Relaxed crystal structures

MoRu3B8 (Pmm2), relaxed in r2SCAN:
{"group": "Pmm2", "cell": {"a": 2.903, "b": 7.369, "c": 5.034}, "sites": [["Mo", "1a", 0, 0, 0], ["Ru", "1c", 0.5, 0, 0.4987], ["Ru", "1b", 0, 0.5, 0.3362], ["Ru", "1d", 0.5, 0.5, 0.83], ["B", "2g", 0, 0.3013, -0.0016], ["B", "2h", 0.5, 0.3003, 0.5015], ["B", "2g", 0, 0.2019, 0.3317], ["B", "2h", 0.5, 0.2037, 0.8342]]}

CrRu5B12 (P-62m), relaxed in r2SCAN:
{"group": "P-62m", "cell": {"a": 4.999, "c": 7.222}, "sites": [["Cr", "1a", 0, 0, 0], ["Ru", "2c", "1/3", "2/3", 0], ["Ru", "3g", 0.3341, 0, 0.5], ["B", "2e", 0, 0, 0.2932], ["B", "4h", "1/3", "2/3", 0.3005], ["B", "6i", 0.328, 0, 0.195]]}

CrRu3B8 (P-6m2), relaxed in PBEsol:
{"group": "P-6m2", "cell": {"a": 2.865, "c": 14.401}, "sites": [["Cr", "1a", 0, 0, 0], ["Ru", "2h", "1/3", "2/3", 0.2492], ["Ru", "1b", 0, 0, 0.5], ["B", "2h", "1/3", "2/3", 0.095], ["B", "2g", 0, 0, 0.142], ["B", "2g", 0, 0, 0.3471], ["B", "2h", "1/3", "2/3", 0.4005]]}

CrRu5B12 (P-6m2), relaxed in r2SCAN:
{"group": "P-6m2", "cell": {"a": 2.891, "c": 21.682}, "sites": [["Cr", "1a", 0, 0, 0], ["Ru", "2h", "1/3", "2/3", 0.1658], ["Ru", "2g", 0, 0, 0.3329], ["Ru", "1d", "1/3", "2/3", 0.5], ["B", "2h", "1/3", "2/3", 0.0634], ["B", "2g", 0, 0, 0.0944], ["B", "2g", 0, 0, 0.2309], ["B", "2h", "1/3", "2/3", 0.2661], ["B", "2h", "1/3", "2/3", 0.3986], ["B", "2g", 0, 0, 0.4339]]}

CrRu3B8 (Pmm2), relaxed in PBEsol:
{"group": "Pmm2", "cell": {"a": 4.543, "b": 5.689, "c": 3.986}, "sites": [["Cr", "1a", 0, 0, 0.155], ["Ru", "1b", 0, 0.5, 0.1608], ["Ru", "2h", 0.5, 0.2483, 0.8745], ["B", "2e", 0.1912, 0, 0.639], ["B", "2f", 0.2009, 0.5, 0.6474], ["B", "4i", 0.2981, 0.2425, 0.379]]}

FeRu5B12 (P-62m), relaxed in PBEsol:
{"group": "P-62m", "cell": {"a": 4.987, "c": 7.148}, "sites": [["Fe", "1a", 0, 0, 0], ["Ru", "2c", "1/3", "2/3", 0], ["Ru", "3g", 0.3308, 0, 0.5], ["B", "2e", 0, 0, 0.2932], ["B", "4h", "1/3", "2/3", 0.3026], ["B", "6i", 0.3266, 0, 0.1922]]}

CoRu3B6 (P3m1), relaxed in PBEsol:
{"group": "P3m1", "cell": {"a": 2.881, "c": 12.353}, "sites": [["Co", "1c", "2/3", "1/3", 0.1302], ["Ru", "1c", "2/3", "1/3", 0.3402], ["Ru", "1b", "1/3", "2/3", 0.6301], ["Ru", "1b", "1/3", "2/3", 0.8575], ["B", "1b", "1/3", "2/3", 0.0361], ["B", "1b", "1/3", "2/3", 0.2238], ["B", "1b", "1/3", "2/3", 0.4533], ["B", "1c", "2/3", "1/3", 0.5169], ["B", "1c", "2/3", "1/3", 0.7437], ["B", "1c", "2/3", "1/3", 0.9705]]}

TcRu5B12 (P-62m), relaxed in PBEsol:
{"group": "P-62m", "cell": {"a": 5.005, "c": 7.263}, "sites": [["Tc", "1a", 0, 0, 0], ["Ru", "2c", "1/3", "2/3", 0], ["Ru", "3g", 0.3342, 0, 0.5], ["B", "2e", 0, 0, 0.3029], ["B", "4h", "1/3", "2/3", 0.3022], ["B", "6i", 0.3334, 0, 0.1978]]}

FeRu5B12 (Pmm2), relaxed in r2SCAN:
{"group": "Pmm2", "cell": {"a": 4.596, "b": 8.6, "c": 3.999}, "sites": [["Fe", "1a", 0, 0, 0.1648], ["Ru", "2g", 0, 0.331, 0.149], ["Ru", "2h", 0.5, 0.1654, 0.85], ["Ru", "1d", 0.5, 0.5, 0.8493], ["B", "2e", 0.1899, 0, 0.6368], ["B", "4i", 0.1995, 0.331, 0.6341], ["B", "4i", 0.2989, 0.1602, 0.3607], ["B", "2f", 0.3003, 0.5, 0.3623]]}
